Relaxed structures from a DFT study of an O vacancy near the interface of amorphous Hf0.5Zr0.5O2 on amorphous SiO2

They can include metastable forms and reference structures, such as a clean host or a free molecule. Learned potentials proposed many of the starting structures, and made any amorphous part.

A periodic cell (Hf20O149Si35Zr20, charge +1, net moment 1 μB), relaxed in r2SCAN:
224
Lattice="11 0 0 0 11 0 0 0 24.4819" pbc="T T T"
O 7.127 3.822 0.056
Hf 8.011 7.475 0.062
Si 8.038 2.476 0.185
Zr 3.336 10.781 0.277
O 1.243 3.347 0.549
O 0.819 8.727 0.473
O 7.048 1.371 0.913
Hf 4.318 7.582 0.949
O 9.346 2.906 1.079
O 6.206 8.11 1.105
Zr 10.724 4.673 1.19
O 9.074 8.887 1.231
Hf 10.81 10.35 1.236
O 1.594 0.319 1.296
Zr 7.32 10.217 1.39
O 8.658 6.211 1.68
O 9.111 0.279 1.916
O 4.035 0.909 1.903
O 3.465 9.311 1.936
Zr 2.297 2.18 2.077
O 0.666 6.002 2.322
O 4.242 3.39 2.504
O 3.421 6.747 2.553
Hf 5.722 1.994 2.734
O 0.174 9.12 2.91
O 5.934 10.847 2.917
O 0.273 1.738 2.974
O 7.425 3.071 2.992
Hf 9.303 1.994 3.086
O 7.571 9.088 3.144
O 9.828 4.25 3.209
Hf 7.865 5.066 3.245
Zr 9.322 8.147 3.209
Hf 1.664 7.727 3.315
O 1.76 3.694 3.428
Zr 3.783 10.53 3.557
Zr 3.904 5.04 3.71
O 5.93 5.489 3.685
O 2.596 1.096 3.946
O 8.234 0.64 4.299
Zr 0.372 5.098 4.399
O 8.344 6.665 4.417
O 10.932 7.204 4.453
O 2.673 8.897 4.608
O 5.325 1.722 4.651
O 2.174 6.087 4.713
Zr 6.82 10.013 4.801
Hf 1.154 2.09 4.968
O 10.023 2.424 5.174
O 9.158 9.113 5.181
O 4.809 10.128 5.21
O 3.866 3.924 5.419
O 0.311 0.239 5.499
O 7.641 4.42 5.466
O 6.206 8.123 5.482
O 4.444 6.325 5.671
Zr 6.502 6.18 5.786
O 1.246 3.938 5.884
Zr 9.247 0.417 6.021
O 10.166 5.402 6.08
Zr 9.768 7.444 6.215
Hf 4.172 8.383 6.203
Hf 4.453 2.21 6.378
O 2.43 1.633 6.621
Zr 9.103 3.68 6.602
Hf 2.737 5.207 6.688
O 7.354 10.659 6.671
Zr 0.997 10.108 6.968
O 8.41 1.863 7.158
O 8.08 6.78 7.164
O 0.463 8.095 7.231
O 2.896 9.712 7.361
O 4.892 0.552 7.552
O 5.91 2.883 7.648
O 3.16 7.039 7.591
O 9.952 10.285 7.614
O 5.138 8.703 7.943
O 3.392 3.691 8.014
O 0.046 3.02 8.144
O 1.183 5.573 8.113
O 5.786 5.72 8.13
Zr 6.799 0.942 8.217
O 8.842 4.255 8.55
O 1.029 0.319 8.578
Zr 1.848 2.196 8.562
Hf 1.643 7.452 8.933
Hf 7.736 5.971 9.002
Hf 4.079 10.342 9.009
Hf 5.09 3.965 9.312
Zr 10.837 4.638 9.38
Hf 4.875 7.341 9.389
O 8.469 1.117 9.63
O 3.367 1.246 9.6
O 6.122 10.409 9.597
Zr 10.181 10.787 9.598
O 9.579 6.377 9.835
O 3.211 8.526 9.751
O 6.892 7.524 9.855
O 0.406 8.861 9.882
O 3.785 5.76 10.009
O 5.965 2.163 10.129
O 6.863 4.57 10.251
O 1.403 3.528 10.39
O 9.027 9.314 10.411
Hf 7.99 2.857 10.592
O 1.067 6.266 10.594
O 10.983 0.889 10.989
O 9.84 3.631 10.996
Zr 7.116 9.286 11.015
O 3.997 3.61 11.096
Zr 10.264 7.776 11.136
O 5.204 8.269 11.426
O 4.03 10.567 11.358
Hf 4.268 1.651 11.48
Hf 2.552 5.035 11.478
Hf 0.284 2.543 11.942
O 7.303 10.794 12.217
Si 4.295 9.287 12.295
O 2.401 1.803 12.4
O 7.926 2.333 12.45
O 8.411 7.981 12.536
O 0.257 7.667 12.834
O 5.498 1.549 13.027
O 2.975 8.687 13.041
Si 7.054 1.125 13.089
O 0.943 4.274 13.068
O 3.313 5.873 13.088
O 5.205 9.732 13.604
O 0.31 1.742 13.789
Si 1.869 1.38 13.893
Si 8.368 7.818 14.146
O 2.074 10.824 14.205
O 9.547 4.388 14.276
O 5.211 7.274 14.346
Si 4.193 5.985 14.409
Si 0.222 7.514 14.427
Si 2.443 9.315 14.426
Si 0.182 4.527 14.509
O 7.647 0.798 14.564
O 4.973 4.582 14.62
O 7.779 6.361 14.585
O 2.796 2.183 14.926
O 0.546 6.04 14.928
O 9.768 7.995 14.917
Si 5.372 8.784 14.923
O 7.543 9.106 14.858
O 1.281 8.507 15.124
Si 8.392 5 15.259
O 3.677 9.239 15.616
Si 7.881 10.608 15.592
O 7.192 3.987 15.725
O 0.558 3.676 15.833
O 3.396 6.273 15.815
Si 5.584 3.932 15.978
O 4.984 2.447 16.296
Si 3.429 1.989 16.393
O 9.291 10.77 16.357
O 9.213 5.385 16.59
O 6.718 10.742 16.692
O 3.189 0.453 16.851
O 0.374 1.296 16.974
Si 0.884 2.846 17.17
O 5.02 4.804 17.247
Si 3.461 9.922 17.181
Si 4.124 6.156 17.262
O 2.499 2.868 17.391
O 5.205 7.357 17.513
Si 10.065 0.542 17.566
O 2.397 8.995 17.936
Si 8.855 5.631 18.132
O 4.744 9.889 18.098
O 7.429 6.326 18.225
Si 6.295 10.249 18.154
O 9.19 1.701 18.327
O 3.031 6.404 18.425
O 0.169 3.393 18.526
O 7.053 8.891 18.6
O 9.989 6.587 18.723
Si 6.372 7.416 18.658
O 10.411 10.454 18.711
O 8.705 4.231 18.907
Si 2.552 7.825 19.086
O 6.474 0.415 19.213
Si 9.715 3.01 19.158
O 1.134 7.603 19.733
Si 10.62 7.222 20.046
O 5.829 7.071 20.137
O 3.569 8.325 20.253
Si 10.002 10.189 20.262
O 9.889 8.598 20.482
Si 7.146 0.531 20.663
O 8.587 10.829 20.66
O 9.725 2.789 20.777
O 7.229 2.105 20.941
Si 4.663 7.539 21.169
O 0.115 10.903 21.198
O 10.514 6.143 21.25
Si 8.41 2.855 21.74
O 3.9 6.277 21.818
O 6.234 10.845 21.791
O 7.883 4.345 22.067
O 5.344 8.482 22.304
Si 0.539 0.346 22.687
O 1.08 1.889 22.697
O 5.268 4.261 22.744
O 1.097 7.535 22.668
Si 10.709 6.633 22.786
O 2.648 4.125 22.881
Si 3.927 5.148 22.99
Si 6.084 9.77 22.969
O 1.831 10.3 23.046
O 8.584 2.092 23.175
Si 6.759 4.686 23.197
O 9.473 7.517 23.253
Si 2.021 2.837 23.632
O 6.842 6.23 23.56
Si 1.662 8.692 23.612
O 10.49 0.025 23.838
O 7.463 9.418 23.762
O 10.808 5.419 23.863
O 3.234 8.597 24.004
O 5.252 10.444 24.201
O 3.126 1.863 24.304
O 3.993 5.9 24.416

A periodic cell (Hf20O149Si35Zr20, charge +2), relaxed in HSE06:
224
Lattice="11 0 0 0 11 0 0 0 24.4819" pbc="T T T"
O 7.105 3.798 0.129
Hf 7.946 7.511 0.062
Si 8.023 2.46 0.214
Zr 3.337 10.765 0.262
O 0.875 8.692 0.537
O 1.217 3.334 0.55
O 7.043 1.348 0.939
Hf 4.312 7.56 0.943
O 9.34 2.894 1.088
O 6.176 8.181 1.099
Zr 10.728 4.632 1.168
O 9.051 8.894 1.223
Hf 10.813 10.319 1.23
O 1.579 0.309 1.315
Zr 7.346 10.232 1.414
O 8.586 6.301 1.744
O 9.129 0.278 1.914
O 4.027 0.906 1.901
O 3.524 9.334 1.88
Zr 2.286 2.16 2.074
O 0.651 5.963 2.308
O 4.218 3.385 2.51
O 3.391 6.748 2.555
Hf 5.701 1.994 2.729
O 0.112 9.081 2.912
O 5.928 10.845 2.919
O 0.258 1.742 2.997
O 7.414 3.059 2.999
Hf 9.284 1.984 3.089
O 7.57 9.1 3.148
O 9.8 4.254 3.183
Hf 7.832 5.061 3.237
Zr 9.273 8.105 3.182
Hf 1.595 7.683 3.278
O 1.742 3.683 3.42
Zr 3.771 10.528 3.511
Zr 3.872 5.033 3.689
O 5.898 5.466 3.676
O 2.581 1.083 3.941
O 8.22 0.618 4.299
Zr 0.343 5.061 4.372
O 8.287 6.652 4.439
O 10.876 7.151 4.416
O 2.667 8.88 4.525
O 5.3 1.711 4.639
O 2.128 6.065 4.708
Zr 6.793 9.999 4.788
Hf 1.121 2.058 4.952
O 9.979 2.42 5.182
O 9.123 9.073 5.197
O 4.774 10.128 5.175
O 3.831 3.904 5.403
O 6.147 8.111 5.415
O 0.262 0.229 5.52
O 7.597 4.417 5.465
O 4.411 6.312 5.617
Zr 6.474 6.176 5.755
O 1.209 3.91 5.87
Zr 9.2 0.425 6.023
O 10.129 5.365 6.05
Hf 4.111 8.377 6.077
Zr 9.724 7.41 6.178
Hf 4.408 2.176 6.346
O 2.391 1.601 6.627
Zr 9.048 3.687 6.583
Hf 2.692 5.16 6.639
O 7.321 10.666 6.652
Zr 0.903 10.113 7.004
O 8.368 1.868 7.159
O 8.046 6.791 7.183
O 0.41 8.089 7.192
O 2.784 9.605 7.415
O 4.854 0.521 7.55
O 5.873 2.829 7.614
O 3.181 6.991 7.559
O 9.909 10.32 7.636
O 5.102 8.735 7.81
O 3.364 3.654 7.993
O 5.81 5.648 8.004
O 1.164 5.597 8.101
Zr 6.762 0.934 8.189
O 0.046 3.034 8.177
O 8.82 4.275 8.54
O 0.977 0.345 8.593
Zr 1.831 2.191 8.551
Hf 1.637 7.477 8.874
Hf 7.733 5.993 9.026
Hf 4.794 7.2 9.046
Hf 4.054 10.279 8.967
Hf 5.082 3.908 9.278
Zr 10.829 4.638 9.377
O 8.432 1.086 9.607
O 3.324 1.188 9.599
O 6.096 10.344 9.588
Zr 10.174 10.815 9.618
O 9.572 6.391 9.79
O 3.33 8.423 9.781
O 0.426 8.885 9.816
O 6.633 7.471 9.911
O 3.802 5.698 9.955
O 5.95 2.136 10.085
O 6.843 4.549 10.194
O 1.383 3.537 10.413
O 9.035 9.311 10.405
Hf 7.999 2.849 10.533
O 1.065 6.297 10.559
Zr 7.132 9.257 10.92
O 10.924 0.906 11.035
O 9.829 3.635 10.993
O 3.974 3.583 11.064
Zr 10.326 7.758 11.102
Hf 4.188 1.647 11.45
Hf 2.557 5.041 11.447
O 4.013 10.521 11.354
Hf 0.275 2.555 11.995
O 5.466 8.421 12.208
O 8.501 7.704 12.309
O 7.253 10.661 12.278
O 7.92 2.233 12.363
O 2.395 1.773 12.474
Si 4.185 9.493 12.533
O 0.269 7.727 12.8
O 5.469 1.51 12.946
Si 7.003 1.073 12.995
O 0.977 4.273 13.083
O 3.334 5.816 13.072
O 2.921 8.745 13.199
O 0.326 1.811 13.865
Si 8.373 7.533 13.914
Si 5.779 8.496 13.907
O 4.989 9.92 13.935
Si 1.869 1.383 13.992
O 7.886 6.05 14.339
O 1.993 10.83 14.301
O 9.63 4.122 14.376
Si 4.163 5.883 14.429
O 5.225 7.116 14.421
Si 0.152 7.551 14.39
O 7.281 8.66 14.4
O 7.573 0.896 14.536
Si 0.233 4.494 14.544
O 4.953 4.486 14.643
Si 2.405 9.337 14.651
O 0.422 6.057 14.849
O 9.642 7.978 14.784
O 2.819 2.152 15.032
Si 8.443 4.821 15.246
O 1.132 8.534 15.168
O 7.206 3.874 15.745
Si 7.906 0.153 15.835
O 3.372 6.201 15.817
O 0.707 3.808 15.931
O 3.457 9.269 15.874
Si 5.596 3.905 16.016
O 9.331 0.224 16.447
O 5.032 2.417 16.374
Si 3.462 2.006 16.508
O 9.188 5.364 16.565
O 6.764 10.493 16.651
O 3.178 0.542 17.092
O 0.515 1.475 17.126
O 5.065 4.84 17.24
Si 4.147 6.191 17.248
Si 1.023 3.031 17.297
Si 3.402 9.973 17.327
O 2.631 3.016 17.474
O 5.239 7.371 17.521
Si 10.225 0.748 17.732
Si 8.901 5.684 18.109
O 7.471 6.349 18.208
O 2.355 9.123 18.208
O 4.756 9.928 18.169
Si 6.306 10.177 18.198
O 3.057 6.468 18.402
O 9.356 1.844 18.533
O 0.299 3.572 18.654
O 10.05 6.648 18.663
Si 6.371 7.369 18.687
O 7.039 8.853 18.721
O 10.485 10.502 18.699
O 8.804 4.338 18.977
O 6.684 0.441 19.081
Si 2.581 7.831 19.174
Si 9.856 3.187 19.313
O 1.205 7.465 19.85
Si 10.655 7.204 20.039
O 5.835 6.959 20.149
O 3.62 8.284 20.333
Si 10.091 10.194 20.253
O 9.968 8.611 20.436
Si 7.252 0.533 20.59
O 8.696 10.853 20.659
O 7.318 2.099 20.911
O 9.793 2.948 20.92
O 10.437 6.147 21.249
Si 4.714 7.475 21.205
O 0.206 10.889 21.189
O 6.298 10.773 21.628
Si 8.415 2.885 21.788
O 3.937 6.235 21.874
O 7.824 4.341 22.135
O 5.434 8.43 22.304
Si 0.567 0.306 22.698
O 1.092 1.849 22.72
O 1.023 7.521 22.711
O 5.237 4.197 22.827
Si 10.63 6.632 22.787
O 2.622 4.104 22.894
Si 6.084 9.8 22.886
Si 3.91 5.108 23.036
O 1.84 10.257 23.086
O 8.551 2.086 23.205
O 9.393 7.518 23.239
Si 6.713 4.656 23.276
Si 2.01 2.816 23.644
Si 1.664 8.646 23.64
O 6.779 6.191 23.668
O 7.408 9.495 23.796
O 10.498 10.963 23.821
O 10.719 5.422 23.877
O 3.24 8.536 23.989
O 5.135 10.546 23.965
O 3.1 1.866 24.358
O 3.955 5.85 24.465

A periodic cell (Hf20O149Si35Zr20, charge +2), relaxed in HSE06:
224
Lattice="11 0 0 0 11 0 0 0 24.4819" pbc="T T T"
O 3.924 5.835 0.025
O 7.033 3.728 0.081
Hf 7.963 7.436 0.056
Si 7.99 2.42 0.18
Zr 3.298 10.78 0.246
O 0.826 8.673 0.49
O 1.119 3.329 0.566
O 7.04 1.301 0.938
Hf 4.298 7.57 0.928
O 9.295 2.865 1.068
Zr 10.573 4.721 1.126
O 6.191 8.108 1.137
Hf 10.794 10.287 1.206
O 1.541 0.286 1.315
O 9.024 8.79 1.305
Zr 7.316 10.18 1.442
O 8.646 5.986 1.504
O 9.118 0.215 1.941
O 3.973 0.911 1.884
O 3.471 9.319 1.867
Zr 2.221 2.166 2.064
O 0.607 5.951 2.304
O 4.203 3.383 2.506
O 3.389 6.746 2.542
Hf 5.671 1.983 2.714
O 0.164 9.107 2.92
O 5.861 10.844 2.912
O 0.24 1.729 3.013
O 7.385 3.047 2.98
Hf 9.271 1.968 3.071
O 9.78 4.217 3.199
Hf 7.831 5.033 3.164
O 7.55 9.162 3.23
Hf 1.609 7.668 3.27
Zr 9.31 8.252 3.33
O 1.739 3.668 3.443
Zr 3.709 10.519 3.496
O 5.898 5.489 3.639
Zr 3.874 5.029 3.676
O 2.562 1.088 3.942
O 8.202 0.636 4.318
Zr 0.339 5.053 4.345
O 8.293 6.674 4.324
O 10.899 7.163 4.439
O 2.666 8.859 4.521
O 5.337 1.721 4.651
O 2.137 6.053 4.689
Zr 6.705 10.106 4.811
Hf 1.117 2.067 4.97
O 9.971 2.415 5.19
O 4.697 10.182 5.193
O 9.224 9.098 5.253
O 3.849 3.922 5.409
O 7.573 4.448 5.43
O 6.132 8.182 5.404
O 0.27 0.242 5.569
O 4.425 6.344 5.614
Zr 6.481 6.235 5.668
O 1.207 3.923 5.877
Zr 9.199 0.443 6.045
O 10.123 5.365 6.021
Hf 4.097 8.403 6.092
Zr 9.778 7.382 6.226
Hf 4.428 2.195 6.353
Zr 9.006 3.701 6.546
O 2.409 1.629 6.639
Hf 2.69 5.176 6.635
O 7.312 10.695 6.67
O 8.033 6.807 7.134
Zr 0.886 10.138 7.069
O 8.368 1.887 7.182
O 0.405 8.104 7.241
O 2.776 9.633 7.426
O 4.867 0.547 7.568
O 5.878 2.844 7.649
O 3.175 7.007 7.565
O 9.898 10.382 7.69
O 5.094 8.761 7.822
O 3.373 3.695 8.004
O 5.795 5.655 8.039
O 1.152 5.612 8.095
Zr 6.771 0.961 8.227
O 0.058 3.029 8.211
O 8.853 4.343 8.469
Zr 1.853 2.225 8.556
O 0.996 0.372 8.655
Hf 1.644 7.484 8.912
Hf 7.718 5.992 8.99
Hf 4.055 10.31 8.98
Hf 4.794 7.22 9.054
Hf 5.083 3.936 9.303
Zr 10.816 4.652 9.365
O 3.345 1.246 9.607
O 6.098 10.364 9.607
O 8.425 1.134 9.665
O 9.562 6.426 9.746
Zr 10.179 10.867 9.672
O 3.328 8.448 9.795
O 0.421 8.907 9.835
O 6.642 7.488 9.894
O 3.791 5.74 9.99
O 5.941 2.155 10.145
O 6.877 4.544 10.199
O 1.369 3.575 10.442
O 9.022 9.365 10.43
O 1.056 6.311 10.557
Hf 7.954 2.823 10.675
Zr 7.117 9.251 10.944
O 9.785 3.662 11.007
O 10.892 0.937 11.122
O 3.98 3.623 11.088
Zr 10.277 7.77 11.072
O 3.982 10.556 11.321
Hf 4.182 1.679 11.474
Hf 2.544 5.066 11.482
Hf 0.259 2.624 12.017
O 5.369 8.396 12.175
O 8.41 7.707 12.251
O 7.204 10.634 12.333
O 2.383 1.866 12.48
O 7.898 2.181 12.506
Si 4.093 9.481 12.468
O 0.159 7.586 12.783
O 5.431 1.498 13
Si 6.949 1.016 13.102
O 0.959 4.34 13.111
O 2.769 8.777 13.064
O 3.285 5.783 13.156
Si 8.255 7.489 13.849
O 0.33 1.926 13.906
Si 5.669 8.488 13.879
O 4.87 9.902 13.886
Si 1.864 1.464 13.996
O 7.795 5.981 14.223
O 1.937 10.895 14.202
O 7.177 8.612 14.349
O 9.651 4.157 14.431
Si 0.035 7.522 14.377
Si 4.126 5.856 14.507
O 5.117 7.136 14.454
Si 2.233 9.373 14.507
Si 0.253 4.528 14.598
O 7.426 0.741 14.676
O 4.971 4.486 14.691
O 9.512 7.901 14.749
O 0.435 6.093 14.938
O 0.916 8.665 15.039
O 2.843 2.164 15.053
Si 8.411 4.849 15.222
O 7.238 3.843 15.746
O 3.262 9.211 15.716
Si 8.176 0.186 15.897
O 3.392 6.13 15.938
O 0.747 3.851 15.987
Si 5.634 3.873 16.039
O 9.683 0.462 16.186
O 5.089 2.374 16.36
Si 3.515 1.997 16.515
O 9.068 5.544 16.51
O 3.233 0.525 17.083
Si 3.531 9.95 17.108
O 7.535 10.428 17.078
O 0.728 1.521 17.22
O 5.138 4.776 17.303
O 5.11 9.898 17.312
Si 1.138 3.098 17.352
Si 4.184 6.103 17.36
O 2.752 3.068 17.483
Si 10.371 0.816 17.656
O 5.277 7.265 17.688
Si 8.977 5.776 18.089
O 2.701 9.137 18.209
Si 6.373 10.161 18.203
O 9.437 1.895 18.417
O 7.645 6.553 18.422
O 3.078 6.411 18.504
O 10.252 6.627 18.562
O 10.504 10.536 18.608
O 0.379 3.613 18.701
O 8.867 4.378 18.869
Si 6.364 7.332 18.89
O 6.777 8.885 19.068
O 6.286 0.419 19.181
Si 2.708 7.854 19.195
Si 9.892 3.222 19.262
O 1.263 7.69 19.818
Si 10.735 7.271 19.954
Si 10.012 10.219 20.14
O 5.848 6.776 20.313
O 9.922 8.629 20.3
O 3.749 8.287 20.36
O 8.559 10.839 20.392
Si 7.119 0.522 20.571
O 7.268 2.087 20.862
O 9.736 2.956 20.858
O 10.492 6.203 21.154
O 0.042 10.92 21.173
Si 4.738 7.427 21.304
Si 8.366 2.871 21.741
O 6.326 10.796 21.756
O 3.84 6.265 21.955
O 7.763 4.319 22.101
O 5.463 8.403 22.382
Si 0.479 0.312 22.672
O 1.001 1.858 22.711
Si 10.625 6.647 22.713
O 1.001 7.56 22.65
O 5.167 4.199 22.811
O 2.548 4.108 22.925
Si 6.103 9.776 22.967
O 1.776 10.277 23.045
Si 3.841 5.097 23.077
O 8.522 2.07 23.159
O 9.36 7.5 23.176
Si 6.657 4.628 23.251
Si 1.633 8.664 23.601
Si 1.904 2.824 23.661
O 6.744 6.16 23.656
O 10.733 5.434 23.794
O 10.438 10.953 23.818
O 7.437 9.459 23.853
O 3.206 8.562 23.968
O 5.153 10.481 24.078
O 3.014 1.863 24.344

A periodic cell (Hf20O149Si35Zr20, charge +1, net moment 1 μB), relaxed in HSE06:
224
Lattice="11 0 0 0 11 0 0 0 24.4819" pbc="T T T"
O 3.91 5.835 0.033
Hf 7.959 7.459 0.034
O 7.047 3.734 0.129
Si 7.999 2.419 0.195
Zr 3.318 10.786 0.24
O 0.846 8.67 0.486
O 1.122 3.337 0.568
Hf 4.309 7.57 0.924
O 7.047 1.299 0.951
O 9.31 2.863 1.074
Zr 10.581 4.73 1.113
O 6.198 8.139 1.127
Hf 10.808 10.286 1.189
O 1.548 0.289 1.313
O 9.03 8.798 1.282
Zr 7.331 10.185 1.436
O 8.652 6.019 1.515
O 9.137 0.219 1.935
O 3.989 0.911 1.885
O 3.497 9.327 1.857
Zr 2.234 2.166 2.064
O 0.62 5.948 2.292
O 4.22 3.382 2.51
O 3.401 6.752 2.545
Hf 5.684 1.983 2.725
O 0.166 9.098 2.907
O 5.877 10.839 2.915
O 0.257 1.736 3.019
O 7.401 3.043 2.992
Hf 9.286 1.966 3.075
O 9.789 4.221 3.192
Hf 7.837 5.036 3.163
O 7.565 9.153 3.218
Hf 1.615 7.665 3.268
Zr 9.316 8.232 3.307
O 1.764 3.674 3.439
Zr 3.726 10.517 3.495
O 5.905 5.485 3.639
Zr 3.878 5.026 3.682
O 2.573 1.083 3.941
O 8.216 0.625 4.316
Zr 0.35 5.047 4.338
O 8.3 6.667 4.33
O 10.904 7.154 4.426
O 2.673 8.86 4.512
O 5.339 1.715 4.656
O 2.144 6.053 4.688
Zr 6.723 10.087 4.81
Hf 1.128 2.057 4.976
O 9.981 2.405 5.188
O 9.225 9.085 5.238
O 4.713 10.169 5.189
O 3.856 3.915 5.41
O 7.579 4.442 5.431
O 6.142 8.168 5.4
O 0.279 0.232 5.574
O 4.431 6.335 5.616
Zr 6.486 6.222 5.683
O 1.213 3.916 5.869
Zr 9.205 0.434 6.049
O 10.129 5.357 6.005
Hf 4.103 8.394 6.097
Zr 9.776 7.372 6.216
Hf 4.432 2.188 6.365
Zr 9.016 3.693 6.546
O 2.416 1.624 6.642
Hf 2.694 5.163 6.644
O 7.319 10.686 6.667
O 8.038 6.804 7.138
Zr 0.89 10.118 7.072
O 8.375 1.877 7.185
O 0.41 8.085 7.228
O 2.787 9.63 7.415
O 4.875 0.534 7.57
O 3.173 6.995 7.565
O 5.885 2.834 7.652
O 9.896 10.361 7.688
O 5.098 8.742 7.82
O 3.38 3.68 8.004
O 5.801 5.647 8.037
O 1.155 5.59 8.092
Zr 6.775 0.95 8.237
O 0.061 3.014 8.195
O 8.868 4.353 8.445
O 0.994 0.357 8.648
Zr 1.854 2.207 8.573
Hf 1.642 7.46 8.917
Hf 7.722 5.983 9.001
Hf 4.063 10.298 8.989
Hf 4.8 7.206 9.065
Hf 5.089 3.92 9.315
Zr 10.812 4.628 9.366
O 3.347 1.224 9.607
O 6.098 10.348 9.611
O 8.425 1.109 9.673
O 9.573 6.408 9.744
Zr 10.176 10.844 9.676
O 3.322 8.434 9.785
O 0.416 8.886 9.817
O 6.645 7.478 9.895
O 3.802 5.72 9.995
O 5.942 2.136 10.138
O 6.888 4.522 10.198
O 1.368 3.545 10.434
O 9.026 9.357 10.462
O 1.063 6.284 10.556
Hf 7.934 2.778 10.719
O 9.778 3.627 10.992
Zr 7.115 9.25 10.984
O 10.916 0.914 11.107
O 3.981 3.597 11.088
Zr 10.276 7.753 11.081
O 3.973 10.534 11.324
Hf 4.183 1.652 11.501
Hf 2.542 5.034 11.494
Hf 0.253 2.599 12.023
O 8.424 7.634 12.228
O 5.34 8.362 12.164
O 7.176 10.631 12.341
O 2.384 1.844 12.496
O 7.884 2.15 12.531
Si 4.081 9.462 12.479
O 0.18 7.582 12.774
O 5.429 1.484 13
O 0.971 4.313 13.092
O 2.754 8.774 13.083
Si 6.951 0.989 13.211
O 3.28 5.745 13.164
Si 8.252 7.404 13.829
O 0.327 1.925 13.906
Si 5.653 8.444 13.872
O 4.876 9.871 13.883
Si 1.856 1.452 14.017
O 7.77 5.908 14.213
O 1.907 10.883 14.215
O 7.168 8.522 14.292
O 9.666 4.152 14.404
Si 0.052 7.481 14.37
Si 4.106 5.821 14.527
O 5.073 7.115 14.464
Si 2.22 9.367 14.534
Si 0.268 4.496 14.596
O 7.383 0.756 14.747
O 4.963 4.463 14.71
O 9.515 7.765 14.734
O 0.505 6.059 14.909
O 0.906 8.636 15.048
O 2.828 2.153 15.075
Si 8.418 4.8 15.225
Si 8.396 10.8 15.606
O 3.259 9.224 15.731
O 7.235 3.828 15.764
O 0.742 3.83 15.993
O 3.367 6.097 15.954
Si 5.639 3.857 16.062
O 9.641 0.643 16.207
O 5.064 2.381 16.394
Si 3.497 2.003 16.546
O 9.105 5.477 16.511
O 7.683 10.269 16.963
O 3.22 0.531 17.112
Si 3.597 9.971 17.111
O 5.179 9.972 17.246
O 0.709 1.55 17.326
O 5.155 4.792 17.314
Si 1.119 3.114 17.39
Si 4.182 6.101 17.366
O 2.738 3.089 17.502
Si 10.288 0.878 17.652
O 5.242 7.301 17.66
Si 8.966 5.792 18.075
Si 6.525 10.179 18.055
O 2.795 9.141 18.225
O 7.611 6.567 18.314
O 9.43 1.948 18.522
O 3.091 6.401 18.529
O 10.221 6.68 18.54
O 10.447 10.572 18.596
O 0.37 3.698 18.721
Si 6.364 7.375 18.834
O 8.864 4.448 18.946
O 6.776 8.914 19.027
O 6.455 0.437 19.064
Si 2.732 7.858 19.198
Si 9.895 3.28 19.309
O 1.264 7.714 19.775
Si 10.737 7.301 19.927
Si 10.034 10.246 20.131
O 5.868 6.801 20.266
O 9.943 8.654 20.312
O 3.731 8.272 20.406
Si 7.152 0.524 20.515
O 8.608 10.859 20.508
O 7.27 2.087 20.869
O 9.745 3.015 20.915
O 10.51 6.223 21.13
O 0.107 10.92 21.152
Si 4.771 7.419 21.289
O 6.299 10.781 21.666
Si 8.358 2.874 21.752
O 3.906 6.235 21.953
O 7.744 4.316 22.135
O 5.499 8.386 22.378
O 1.01 7.567 22.644
Si 0.505 0.31 22.655
O 1.02 1.857 22.716
Si 10.632 6.655 22.69
O 2.548 4.114 22.925
O 5.165 4.163 22.874
Si 6.109 9.797 22.91
Si 3.852 5.089 23.088
O 1.803 10.279 23.05
O 8.51 2.069 23.174
O 9.358 7.496 23.159
Si 6.653 4.617 23.293
Si 1.652 8.665 23.595
Si 1.911 2.829 23.665
O 6.729 6.152 23.695
O 10.738 5.446 23.783
O 7.428 9.491 23.834
O 10.459 10.945 23.799
O 3.224 8.554 23.964
O 5.136 10.517 23.997
O 3.022 1.879 24.36
